Relaxed structures from a DFT study of As on B's site in Al7BN8 (Cm)

They can include metastable forms and reference structures, such as a clean host or a free molecule. Learned potentials proposed many of the starting structures, and made any amorphous part.

A periodic cell (Al42AsB5N48, charge -2), relaxed in HSE06:
96
Lattice="9.7657 0 0.0055 4.8829 -9.1373 0.0027 -0.0177 0 -10.5579" pbc="T T T"
Al 4.985 -6.055 -10.54
N 12.877 -6.077 -10.523
N 8.022 -3.05 -10.534
Al 4.801 -3.004 -10.508
N 5.463 -7.614 -9.656
Al 7.354 -7.633 -9.736
N 10.377 -7.589 -9.665
Al 12.239 -7.582 -9.673
N 5.588 -1.504 -9.702
Al 7.417 -1.534 -9.687
N 10.343 -1.511 -9.659
Al 2.5 -4.562 -9.617
N 10.371 -4.597 -9.624
N 5.468 -4.521 -9.624
Al 7.35 -4.511 -9.623
Al 2.5 -1.512 -9.637
N 3.45 -2.378 -8.296
N 7.987 -7.38 -7.991
Al 9.865 -7.6 -7.876
Al 4.816 -7.52 -7.902
Al 9.843 -4.554 -7.852
Al 4.859 -4.5 -7.866
Al 5.064 -1.645 -7.92
Al 9.749 -1.54 -7.897
N 12.691 -7.529 -7.805
N 2.969 -4.904 -7.751
N 7.937 -4.371 -7.779
N 7.864 -1.656 -7.801
As 2.406 -0.02 -7.404
N 5.357 -9.069 -7.05
N 5.506 -6.053 -7.022
N 10.563 -6.098 -6.993
B 12.184 -6.146 -7.011
Al 7.348 -5.977 -6.979
Al 2.526 -3.22 -7.013
N 5.796 -3.092 -6.969
B 7.359 -3.066 -6.986
N 10.45 -3.01 -7.015
N 5.417 -0.042 -6.972
Al 7.32 -0.028 -6.959
N 12.757 -6.12 -5.392
N 7.917 -3.049 -5.391
Al 4.88 -6.082 -5.29
Al 9.883 -6.098 -5.251
N 3.139 -3.054 -5.272
Al 5.03 -3.05 -5.257
Al 9.796 -3.037 -5.287
Al 4.963 -9.118 -5.234
N 7.996 -6.093 -5.248
N 7.969 -0.008 -5.231
Al 4.88 -0.013 -5.139
N 8.118 -9.127 -4.399
N 5.486 -7.574 -4.354
Al 2.51 -4.569 -4.377
N 5.508 -4.598 -4.352
Al 7.389 -4.581 -4.355
N 10.391 -4.542 -4.371
N 10.381 -1.536 -4.368
N 10.438 -7.589 -4.342
Al 12.278 -7.635 -4.338
Al 2.505 -1.609 -4.255
N 5.568 -1.561 -4.335
Al 7.408 -1.518 -4.342
Al 7.373 -7.521 -4.217
Al 4.972 -7.607 -2.564
Al 9.803 -7.599 -2.596
Al 9.838 -4.581 -2.588
N 3.048 -4.51 -2.56
Al 4.954 -4.544 -2.57
Al 4.926 -1.546 -2.589
Al 9.857 -1.517 -2.575
N 12.825 -7.754 -2.497
N 7.925 -4.642 -2.526
N 7.945 -1.381 -2.501
N 7.897 -7.323 -2.403
N 3.015 -1.811 -2.447
N 10.6 -9.13 -1.765
N 10.567 -3.066 -1.754
Al 2.562 -0.015 -1.822
N 5.589 -9.133 -1.746
B 12.244 -9.128 -1.735
N 5.697 -6.063 -1.723
B 7.355 -6.053 -1.676
N 10.427 -6.091 -1.714
Al 12.267 -6.1 -1.697
B 2.469 -3.073 -1.705
N 5.536 -3.04 -1.684
Al 7.375 -3.026 -1.688
N 2.932 -3.096 -0.225
N 12.79 -9.116 -0.149
N 7.854 -6.03 -0.127
N 3.162 -0.01 -0.055
Al 4.921 -9.131 -0.024
Al 9.914 -9.133 -0.012
Al 9.756 -6.081 0
Al 9.917 -3.063 0.004

A periodic cell (Al42AsB5N48, charge -3, net moment 1 μB), relaxed in HSE06:
96
Lattice="9.7657 0 0.0055 4.8829 -9.1373 0.0027 -0.0177 0 -10.5579" pbc="T T T"
Al 5.01 -6.059 -10.535
Al 9.699 -6.118 -10.503
N 12.901 -6.074 -10.513
N 8.019 -3.064 -10.517
Al 9.893 -3.079 -10.531
Al 4.815 -3.02 -10.505
Al 7.379 -7.624 -9.663
N 10.458 -7.623 -9.696
Al 12.287 -7.594 -9.676
Al 2.496 -1.513 -9.661
N 5.575 -1.515 -9.699
Al 7.404 -1.544 -9.679
N 5.467 -7.618 -9.641
Al 2.491 -4.584 -9.598
Al 7.373 -4.553 -9.595
N 10.363 -4.612 -9.606
N 5.48 -4.527 -9.609
N 10.349 -1.519 -9.639
N 3.394 -2.247 -8.252
N 8.273 -6.898 -8.249
Al 4.833 -7.548 -7.883
Al 9.925 -7.536 -7.907
Al 5.043 -1.606 -7.91
Al 9.718 -1.588 -7.881
N 12.706 -7.503 -7.797
Al 9.78 -4.615 -7.84
Al 4.895 -4.521 -7.846
N 7.825 -1.633 -7.802
N 3.006 -4.86 -7.74
N 7.891 -4.278 -7.734
As 7.142 -9.132 -7.247
N 5.532 -6.077 -7.013
N 10.637 -6.075 -6.955
B 12.212 -6.109 -6.989
Al 7.384 -5.968 -7.005
Al 2.502 -3.171 -7.008
N 5.756 -3.066 -6.958
N 10.417 -3.059 -7.009
B 7.331 -3.029 -6.99
N 0.321 0.001 -7.025
N 5.405 -0.003 -6.963
Al 7.328 -0.001 -6.946
N 12.785 -6.108 -5.364
N 7.904 -3.028 -5.367
Al 4.899 -6.093 -5.283
N 8.009 -6.087 -5.255
N 3.127 -3.051 -5.258
Al 9.783 -3.044 -5.28
Al 9.896 -6.09 -5.245
Al 5.014 -3.05 -5.249
Al 0.038 0 -5.214
N 7.933 -0.001 -5.195
Al 4.895 -0.001 -5.121
N 5.492 -7.593 -4.354
Al 2.51 -4.562 -4.363
N 5.509 -4.6 -4.352
Al 7.392 -4.575 -4.36
N 10.376 -1.544 -4.351
N 10.443 -7.572 -4.324
Al 12.277 -7.622 -4.317
N 10.392 -4.538 -4.349
N 5.561 -1.567 -4.328
Al 7.394 -1.517 -4.318
N 3.295 -0.001 -4.263
Al 7.382 -7.533 -4.245
Al 2.499 -1.607 -4.247
Al 4.976 -7.612 -2.56
Al 9.788 -7.595 -2.587
Al 9.83 -4.593 -2.567
Al 4.947 -4.546 -2.57
Al 4.905 -1.543 -2.591
Al 9.86 -1.526 -2.557
N 12.827 -7.756 -2.479
N 7.921 -4.621 -2.538
N 3.039 -4.517 -2.541
N 7.946 -1.382 -2.482
N 7.883 -7.3 -2.42
N 3.001 -1.838 -2.424
Al 2.573 0 -1.847
N 5.712 -0.001 -1.765
N 5.677 -6.062 -1.733
N 10.414 -6.098 -1.681
Al 12.255 -6.107 -1.671
B 7.352 -6.045 -1.686
B 2.467 -3.09 -1.688
N 10.56 -3.077 -1.73
N 5.53 -3.04 -1.684
Al 7.371 -3.03 -1.674
N 0.712 0.001 -1.742
B 7.363 0 -1.728
N 7.824 -6.027 -0.195
N 2.94 -3.11 -0.198
N 3.155 -0.001 -0.05
N 7.93 0 -0.148
Al 0.056 0 -0.013
Al 5.032 0 -0.009

A periodic cell (Al42AsB5N48, charge -4), relaxed in HSE06:
96
Lattice="9.7657 0 0.0055 4.8829 -9.1373 0.0027 -0.0177 0 -10.5579" pbc="T T T"
Al 5.017 -6.057 -10.529
Al 9.679 -6.118 -10.466
N 12.907 -6.072 -10.502
N 8.024 -3.07 -10.506
Al 9.9 -3.082 -10.525
Al 4.798 -3.02 -10.472
Al 7.4 -7.594 -9.678
N 10.475 -7.634 -9.7
Al 12.299 -7.596 -9.665
Al 2.52 -1.542 -9.682
N 5.592 -1.506 -9.702
Al 7.416 -1.545 -9.669
N 5.492 -7.62 -9.636
Al 2.508 -4.562 -9.575
Al 7.391 -4.579 -9.572
N 10.378 -4.605 -9.601
N 5.496 -4.533 -9.607
N 10.377 -1.519 -9.631
N 8.356 -6.714 -8.385
N 3.47 -2.418 -8.382
Al 4.853 -7.55 -7.873
Al 9.906 -7.532 -7.919
Al 4.869 -4.49 -7.853
Al 5.023 -1.607 -7.922
Al 9.735 -1.59 -7.87
N 12.711 -7.507 -7.792
Al 9.751 -4.646 -7.846
N 7.827 -1.63 -7.797
N 2.991 -4.872 -7.714
N 7.874 -4.267 -7.708
As 7.125 -9.131 -7.027
N 5.526 -6.059 -7.021
N 10.636 -6.092 -6.95
B 12.21 -6.114 -6.984
Al 7.382 -6.025 -7.024
Al 2.5 -3.118 -7.027
N 10.409 -3.078 -7.015
N 5.753 -3.047 -6.953
B 7.326 -3.025 -6.986
N 0.268 -0.002 -7.024
N 5.367 -0.001 -6.956
Al 7.32 0 -6.945
N 12.79 -6.114 -5.353
N 7.903 -3.022 -5.355
Al 4.901 -6.09 -5.29
N 8.02 -6.079 -5.266
N 3.134 -3.057 -5.267
Al 9.78 -3.048 -5.286
Al 9.9 -6.086 -5.245
Al 5.015 -3.05 -5.249
Al 0.023 -0.002 -5.221
N 7.912 0 -5.186
Al 4.905 -0.001 -5.093
N 5.476 -7.596 -4.354
Al 2.507 -4.561 -4.372
Al 7.388 -4.577 -4.371
N 10.361 -1.544 -4.35
Al 7.374 -7.553 -4.306
N 10.446 -7.563 -4.316
Al 12.277 -7.617 -4.305
N 5.505 -4.598 -4.349
N 10.389 -4.537 -4.344
Al 2.493 -1.582 -4.306
N 5.565 -1.575 -4.32
Al 7.395 -1.52 -4.307
N 8.234 -9.135 -4.117
Al 4.981 -7.609 -2.559
Al 9.764 -7.597 -2.587
Al 9.819 -4.602 -2.561
N 3.029 -4.53 -2.552
Al 4.936 -4.539 -2.565
Al 4.879 -1.541 -2.592
Al 9.865 -1.53 -2.555
N 12.828 -7.758 -2.469
N 7.861 -7.276 -2.45
N 7.911 -4.607 -2.55
N 2.978 -1.864 -2.452
N 7.947 -1.381 -2.472
Al 2.59 0 -1.897
N 5.715 -0.001 -1.767
N 5.66 -6.055 -1.736
N 10.401 -6.104 -1.666
Al 12.245 -6.109 -1.659
B 7.341 -6.033 -1.713
B 2.457 -3.104 -1.711
N 10.544 -3.084 -1.732
N 5.518 -3.033 -1.672
Al 7.361 -3.029 -1.661
N 0.723 0 -1.747
B 7.371 0 -1.725
N 7.811 -6.018 -0.243
N 2.928 -3.121 -0.241
N 7.954 -0.001 -0.141
N 8.04 -9.136 -0.048
Al 0.082 -0.002 -0.012
Al 5.043 -0.002 -0.014

A periodic cell (Al42AsB5N48, charge +2), relaxed in DD-RSH-CAM:
96
Lattice="9.7657 0 0.0055 4.8829 -9.1373 0.0027 -0.0177 0 -10.5579" pbc="T T T"
Al 4.997 -6.089 -10.54
N 12.892 -6.102 -10.531
Al 9.88 -3.063 -10.539
N 8.009 -3.049 -10.533
N 3.118 -0.007 -10.524
Al 5.003 -0.007 -10.54
Al 7.35 -7.617 -9.733
Al 12.243 -7.592 -9.672
Al 7.36 -1.559 -9.674
Al 2.467 -1.534 -9.736
N 5.484 -7.645 -9.626
N 10.366 -7.592 -9.646
Al 2.478 -4.625 -9.65
N 5.483 -4.552 -9.626
N 10.366 -4.599 -9.624
Al 7.361 -4.526 -9.647
N 5.483 -1.559 -9.649
N 10.367 -1.507 -9.624
Al 4.866 -7.552 -7.889
N 7.963 -7.647 -7.852
Al 9.937 -7.593 -7.868
Al 4.948 -4.595 -7.857
Al 9.83 -4.558 -7.855
Al 5.056 -1.558 -7.871
Al 9.749 -1.599 -7.887
N 3.082 -1.506 -7.857
N 12.749 -7.497 -7.798
N 3.03 -4.731 -7.795
N 7.914 -4.421 -7.793
N 7.867 -1.653 -7.801
N 5.535 -6.111 -6.991
N 10.586 -6.076 -6.994
B 12.208 -6.087 -6.981
Al 7.361 -6.007 -6.955
Al 2.478 -3.145 -6.958
N 5.704 -3.074 -6.996
B 7.324 -3.063 -6.981
N 10.418 -3.04 -6.989
N 0.684 -0.007 -7.01
As 2.495 -0.009 -7.005
N 5.493 -0.006 -6.985
Al 7.356 -0.006 -6.973
N 12.741 -6.099 -5.397
N 7.858 -3.053 -5.402
Al 4.869 -6.097 -5.268
N 8.008 -6.101 -5.25
N 3.125 -3.05 -5.253
Al 9.753 -3.054 -5.266
N 3.03 -0.007 -5.275
Al 9.892 -6.088 -5.238
Al 5.009 -3.063 -5.241
Al 0.048 -0.007 -5.182
Al 4.968 -0.007 -5.219
N 7.969 -0.007 -5.244
Al 2.492 -4.553 -4.353
N 5.494 -4.608 -4.353
Al 7.374 -4.599 -4.351
N 10.377 -4.543 -4.351
N 5.493 -7.602 -4.349
N 10.379 -7.629 -4.336
Al 12.254 -7.638 -4.341
Al 7.362 -7.526 -4.283
Al 2.478 -1.625 -4.286
N 5.496 -1.522 -4.339
Al 7.371 -1.513 -4.344
N 10.375 -1.549 -4.347
Al 4.954 -7.631 -2.557
Al 9.852 -7.603 -2.554
Al 4.961 -4.565 -2.572
Al 9.844 -4.587 -2.57
Al 4.969 -1.548 -2.557
Al 9.837 -1.521 -2.554
N 12.807 -7.751 -2.509
N 7.93 -7.485 -2.489
N 7.923 -4.707 -2.515
N 3.041 -4.445 -2.517
N 3.047 -1.664 -2.493
N 7.924 -1.401 -2.512
N 5.716 -6.097 -1.73
B 7.341 -6.076 -1.714
N 10.436 -6.091 -1.707
Al 12.271 -6.096 -1.696
B 2.459 -3.075 -1.714
N 5.553 -3.06 -1.71
Al 7.388 -3.055 -1.699
N 10.599 -3.054 -1.728
N 0.669 -0.006 -1.709
Al 2.505 -0.007 -1.702
N 5.713 -0.006 -1.732
B 7.342 -0.006 -1.72
N 7.87 -6.075 -0.128
N 2.987 -3.077 -0.132
N 7.868 -0.007 -0.126
Al 9.77 -6.085 -0.002
Al 4.888 -3.067 -0.006
Al 9.76 -0.007 0.002

A periodic cell (Al42AsB5N48, charge +1, net moment 1 μB), relaxed in DD-RSH-CAM:
96
Lattice="9.7657 0 0.0055 4.8829 -9.1373 0.0027 -0.0177 0 -10.5579" pbc="T T T"
Al -0.01 -0.007 -10.554
Al 4.998 -6.089 -10.537
N 12.894 -6.102 -10.531
Al 9.881 -3.063 -10.535
N 8.011 -3.049 -10.534
N 3.115 -0.007 -10.508
Al 5.004 -0.007 -10.536
Al 7.36 -7.585 -9.726
N 10.388 -7.593 -9.662
Al 12.253 -7.596 -9.668
Al 2.477 -1.566 -9.729
N 5.505 -1.559 -9.665
Al 7.37 -1.556 -9.671
N 5.483 -7.64 -9.624
Al 2.48 -4.627 -9.644
N 5.482 -4.55 -9.623
N 10.365 -4.601 -9.62
Al 7.363 -4.524 -9.64
N 10.366 -1.511 -9.622
Al 4.874 -7.562 -7.874
Al 9.909 -7.565 -7.888
N 8.003 -7.428 -7.945
Al 4.94 -4.593 -7.851
N 3.122 -1.726 -7.95
Al 5.027 -1.588 -7.891
Al 9.757 -1.589 -7.872
N 12.748 -7.509 -7.795
N 3.027 -4.78 -7.789
Al 9.823 -4.559 -7.848
N 7.91 -4.372 -7.785
N 7.865 -1.642 -7.798
N 5.532 -6.103 -6.985
N 10.597 -6.077 -6.99
B 12.211 -6.101 -6.987
Al 7.363 -5.967 -6.968
Al 2.481 -3.185 -6.971
N 5.715 -3.075 -6.993
B 7.329 -3.05 -6.989
N 10.415 -3.047 -6.983
N 0.657 -0.006 -6.996
As 2.537 -0.006 -7.022
N 5.451 -0.008 -6.997
Al 7.333 -0.007 -6.972
N 12.745 -6.106 -5.391
N 7.862 -3.045 -5.393
Al 4.872 -6.098 -5.266
N 3.12 -3.054 -5.251
Al 9.755 -3.053 -5.263
N 8.002 -6.097 -5.248
Al 9.888 -6.092 -5.243
Al 5.005 -3.059 -5.246
Al 0.045 -0.007 -5.189
N 3.02 -0.007 -5.167
Al 4.938 -0.007 -5.211
N 7.955 -0.007 -5.24
Al 2.491 -4.557 -4.357
N 5.493 -4.604 -4.353
Al 7.374 -4.594 -4.354
N 10.376 -4.547 -4.351
N 5.482 -7.6 -4.341
N 10.379 -7.627 -4.333
Al 12.251 -7.639 -4.34
Al 7.358 -7.533 -4.274
Al 2.475 -1.618 -4.277
N 10.365 -1.551 -4.339
N 5.497 -1.524 -4.336
Al 7.368 -1.512 -4.342
Al 4.951 -7.63 -2.554
Al 9.848 -7.6 -2.554
Al 4.96 -4.567 -2.575
Al 9.843 -4.585 -2.572
Al 4.965 -1.551 -2.557
Al 9.835 -1.521 -2.551
N 12.804 -7.753 -2.505
N 7.926 -7.469 -2.475
N 7.924 -4.697 -2.523
N 3.042 -4.454 -2.526
N 3.043 -1.681 -2.478
N 7.922 -1.398 -2.507
N 5.712 -6.094 -1.729
B 7.35 -6.074 -1.71
N 10.438 -6.088 -1.708
Al 12.273 -6.096 -1.695
B 2.466 -3.077 -1.713
N 5.555 -3.063 -1.711
Al 7.39 -3.055 -1.698
N 10.595 -3.056 -1.727
N 0.672 -0.006 -1.708
Al 2.509 -0.006 -1.691
N 5.709 -0.006 -1.733
B 7.344 -0.006 -1.716
N 7.868 -6.057 -0.154
N 2.985 -3.094 -0.158
N 7.88 -0.007 -0.128
Al 9.77 -6.087 -0.002
Al 4.887 -3.065 -0.005

A periodic cell (Al42AsB5N48), relaxed in DD-RSH-CAM:
96
Lattice="9.7657 0 0.0055 4.8829 -9.1373 0.0027 -0.0177 0 -10.5579" pbc="T T T"
Al 4.894 -9.129 -10.534
Al 4.994 -6.073 -10.521
Al 9.76 -6.064 -10.544
N 12.888 -6.08 -10.52
Al 9.911 -3.051 -10.536
Al 4.836 -3.031 -10.52
N 8.04 -3.046 -10.527
N 3.121 -0.023 -10.484
Al 5.016 -0.001 -10.531
Al 7.36 -7.604 -9.684
Al 12.24 -7.577 -9.656
Al 2.526 -1.643 -9.736
N 5.593 -1.526 -9.708
Al 7.419 -1.538 -9.674
N 5.482 -7.623 -9.604
N 10.364 -7.579 -9.646
Al 2.524 -4.564 -9.613
N 10.394 -4.58 -9.614
N 5.482 -4.538 -9.618
Al 7.362 -4.507 -9.622
N 10.4 -1.498 -9.607
N 3.414 -2.399 -8.342
Al 5.033 -1.679 -7.954
Al 9.873 -7.605 -7.867
Al 4.833 -7.521 -7.857
Al 4.872 -4.527 -7.858
Al 9.786 -1.551 -7.853
N 7.942 -7.493 -7.845
N 12.709 -7.548 -7.789
Al 9.849 -4.555 -7.842
N 7.94 -4.385 -7.776
N 7.898 -1.651 -7.791
N 2.977 -4.919 -7.742
N 5.465 -9.056 -6.96
As 7.356 -9.122 -7.02
B 12.185 -6.153 -6.995
N 5.506 -6.057 -6.985
N 10.553 -6.111 -6.98
Al 2.519 -3.24 -7.035
N 5.784 -3.088 -6.971
B 7.35 -3.062 -6.979
N 10.447 -3.026 -6.983
N 5.418 -0.067 -7.017
Al 7.313 -0.042 -6.972
Al 7.337 -5.953 -6.948
N 12.729 -6.123 -5.368
N 7.888 -3.036 -5.366
Al 4.855 -6.077 -5.262
N 3.123 -3.034 -5.289
Al 5.013 -3.045 -5.257
Al 9.773 -3.034 -5.265
Al 4.895 -9.107 -5.177
N 7.88 -9.064 -5.183
N 7.982 -6.071 -5.226
Al 9.865 -6.087 -5.237
Al 4.912 -0.004 -5.228
N 7.922 -0.002 -5.227
Al 2.491 -4.549 -4.386
N 10.376 -4.539 -4.357
N 5.467 -7.573 -4.321
N 10.359 -7.625 -4.331
Al 12.232 -7.634 -4.324
Al 7.343 -7.506 -4.254
N 5.491 -4.585 -4.343
Al 7.37 -4.571 -4.335
Al 2.481 -1.576 -4.324
N 5.489 -1.512 -4.335
Al 7.362 -1.507 -4.33
N 10.367 -1.519 -4.349
Al 9.836 -4.574 -2.577
N 3.036 -4.457 -2.568
Al 4.954 -4.547 -2.566
Al 4.96 -1.541 -2.554
Al 9.839 -1.506 -2.558
N 12.799 -7.742 -2.492
Al 4.946 -7.615 -2.537
Al 9.84 -7.59 -2.548
N 7.92 -7.456 -2.451
N 7.918 -4.691 -2.501
N 3.043 -1.647 -2.527
N 7.923 -1.385 -2.498
B 2.466 -3.087 -1.758
N 10.579 -3.046 -1.753
N 5.56 -9.132 -1.696
N 10.593 -9.126 -1.728
B 12.234 -9.124 -1.704
N 5.708 -6.08 -1.712
B 7.345 -6.066 -1.686
N 10.432 -6.074 -1.702
Al 12.271 -6.074 -1.689
N 5.548 -3.049 -1.693
Al 7.384 -3.04 -1.678
Al 2.515 -0.008 -1.68
N 2.964 -3.104 -0.297
N 12.788 -9.116 -0.123
N 7.872 -6.059 -0.113

A periodic cell (Al42AsB5N48, charge -1, net moment 1 μB), relaxed in DD-RSH-CAM:
96
Lattice="9.7657 0 0.0055 4.8829 -9.1373 0.0027 -0.0177 0 -10.5579" pbc="T T T"
Al 9.901 -9.135 -10.547
Al 4.99 -6.062 -10.536
N 12.885 -6.077 -10.524
Al 9.906 -3.056 -10.547
Al 4.826 -3.021 -10.517
N 8.033 -3.048 -10.534
N 3.136 -0.014 -10.535
Al 7.355 -7.602 -9.729
N 10.371 -7.58 -9.659
Al 12.238 -7.578 -9.667
Al 2.518 -1.589 -9.69
N 5.589 -1.518 -9.706
Al 7.415 -1.538 -9.683
N 5.471 -7.614 -9.634
Al 2.512 -4.565 -9.618
N 10.384 -4.587 -9.62
N 5.477 -4.531 -9.621
Al 7.359 -4.508 -9.626
N 10.374 -1.507 -9.634
N 3.429 -2.373 -8.307
Al 9.873 -7.599 -7.875
Al 4.815 -7.51 -7.885
N 7.961 -7.413 -7.946
Al 4.869 -4.514 -7.86
Al 5.052 -1.662 -7.936
Al 9.76 -1.55 -7.879
N 12.699 -7.535 -7.802
N 2.975 -4.907 -7.75
Al 9.848 -4.55 -7.847
N 7.939 -4.376 -7.78
N 7.879 -1.652 -7.799
As 7.29 -9.115 -7.332
N 5.409 -9.057 -7.024
N 5.507 -6.055 -7.004
N 10.56 -6.102 -6.988
B 12.184 -6.146 -7.002
Al 7.342 -5.96 -6.961
Al 2.527 -3.23 -7.019
N 5.79 -3.09 -6.97
B 7.357 -3.065 -6.983
N 10.451 -3.016 -7
N 5.422 -0.051 -7.003
Al 7.317 -0.031 -6.966
N 12.746 -6.122 -5.382
N 7.906 -3.045 -5.38
Al 4.872 -6.082 -5.275
N 3.135 -3.052 -5.276
Al 5.024 -3.046 -5.254
Al 9.789 -3.037 -5.274
Al 4.954 -9.113 -5.207
N 7.993 -6.084 -5.239
Al 9.877 -6.098 -5.242
Al 4.882 -0.012 -5.192
N 7.962 -0.006 -5.236
N 7.975 -9.115 -4.87
Al 2.503 -4.558 -4.382
N 10.386 -4.545 -4.365
N 10.371 -1.535 -4.354
N 5.477 -7.57 -4.333
N 10.404 -7.613 -4.334
Al 12.259 -7.641 -4.338
N 5.503 -4.591 -4.349
Al 7.383 -4.582 -4.349
Al 2.501 -1.583 -4.293
N 5.535 -1.534 -4.332
Al 7.39 -1.509 -4.342
Al 7.369 -7.538 -4.249
Al 4.962 -7.613 -2.553
Al 9.839 -7.589 -2.568
Al 9.845 -4.576 -2.585
N 3.047 -4.474 -2.561
Al 4.961 -4.549 -2.571
Al 4.961 -1.551 -2.568
Al 9.849 -1.511 -2.568
N 12.814 -7.746 -2.497
N 7.929 -4.673 -2.518
N 3.041 -1.714 -2.484
N 7.936 -1.386 -2.501
N 7.92 -7.414 -2.433
N 10.582 -3.053 -1.754
N 5.572 -9.134 -1.715
N 10.601 -9.129 -1.744
B 12.24 -9.127 -1.72
N 5.71 -6.075 -1.72
B 7.359 -6.067 -1.689
N 10.439 -6.078 -1.709
Al 12.277 -6.082 -1.695
B 2.477 -3.069 -1.735
N 5.55 -3.051 -1.689
Al 7.386 -3.039 -1.687
Al 2.531 -0.014 -1.721
N 2.955 -3.097 -0.258
N 12.788 -9.117 -0.134
N 7.868 -6.041 -0.133
Al 4.913 -9.13 0.002
Al 9.772 -6.069 0.003

A periodic cell (Al42AsB5N48, charge -2), relaxed in DD-RSH-CAM:
96
Lattice="9.7657 0 0.0055 4.8829 -9.1373 0.0027 -0.0177 0 -10.5579" pbc="T T T"
Al 4.982 -6.056 -10.542
N 12.874 -6.078 -10.524
N 8.019 -3.05 -10.535
Al 4.803 -3.007 -10.509
N 5.461 -7.613 -9.657
Al 7.353 -7.631 -9.736
N 10.375 -7.589 -9.664
Al 12.236 -7.582 -9.674
N 5.586 -1.505 -9.702
Al 7.413 -1.536 -9.689
N 10.343 -1.513 -9.659
Al 2.497 -4.565 -9.62
N 10.369 -4.595 -9.625
N 5.468 -4.524 -9.625
Al 7.349 -4.512 -9.626
Al 2.502 -1.516 -9.635
N 3.45 -2.373 -8.293
N 7.983 -7.378 -7.993
Al 9.863 -7.6 -7.876
Al 4.812 -7.518 -7.904
Al 9.842 -4.552 -7.853
Al 4.861 -4.503 -7.868
Al 5.063 -1.648 -7.921
Al 9.748 -1.54 -7.898
N 12.69 -7.527 -7.807
N 2.969 -4.9 -7.753
N 7.936 -4.373 -7.78
N 7.864 -1.654 -7.803
As 2.392 -0.003 -7.402
N 5.35 -9.066 -7.053
N 5.507 -6.055 -7.021
N 10.561 -6.097 -6.994
B 12.184 -6.141 -7.013
Al 7.348 -5.977 -6.979
Al 2.529 -3.217 -7.015
N 5.794 -3.093 -6.969
B 7.357 -3.068 -6.987
N 10.451 -3.01 -7.016
N 5.421 -0.041 -6.972
Al 7.322 -0.026 -6.961
N 12.76 -6.119 -5.391
N 7.919 -3.049 -5.39
Al 4.882 -6.084 -5.289
Al 9.884 -6.097 -5.251
N 3.139 -3.054 -5.27
Al 5.031 -3.051 -5.256
Al 9.798 -3.036 -5.287
Al 4.961 -9.117 -5.235
N 7.996 -6.095 -5.247
N 7.968 -0.007 -5.231
Al 4.882 -0.014 -5.135
N 8.125 -9.128 -4.398
N 5.49 -7.576 -4.354
Al 2.511 -4.568 -4.377
N 5.511 -4.598 -4.353
Al 7.39 -4.583 -4.355
N 10.392 -4.542 -4.371
N 10.384 -1.535 -4.368
N 10.439 -7.587 -4.34
Al 12.276 -7.635 -4.34
Al 2.509 -1.604 -4.251
N 5.568 -1.563 -4.334
Al 7.406 -1.517 -4.344
Al 7.378 -7.527 -4.215
Al 4.972 -7.61 -2.565
Al 9.806 -7.597 -2.595
Al 9.84 -4.579 -2.588
N 3.05 -4.512 -2.561
Al 4.955 -4.547 -2.571
Al 4.929 -1.548 -2.588
Al 9.857 -1.516 -2.575
N 12.825 -7.753 -2.499
N 7.928 -4.642 -2.528
N 7.945 -1.384 -2.503
N 7.898 -7.328 -2.404
N 3.016 -1.808 -2.446
N 10.598 -9.131 -1.763
N 10.566 -3.065 -1.752
Al 2.559 -0.015 -1.813
N 5.588 -9.134 -1.745
B 12.244 -9.128 -1.735
N 5.696 -6.065 -1.722
B 7.356 -6.059 -1.676
N 10.428 -6.089 -1.715
Al 12.268 -6.099 -1.698
B 2.472 -3.068 -1.702
N 5.538 -3.042 -1.686
Al 7.375 -3.028 -1.69
N 2.936 -3.097 -0.223
N 12.79 -9.117 -0.146
N 7.856 -6.031 -0.127
Al 4.919 -9.132 -0.023
Al 9.914 -9.134 -0.01
Al 9.757 -6.081 -0.001
Al 9.913 -3.062 0.004
N 3.162 -0.009 -0.05
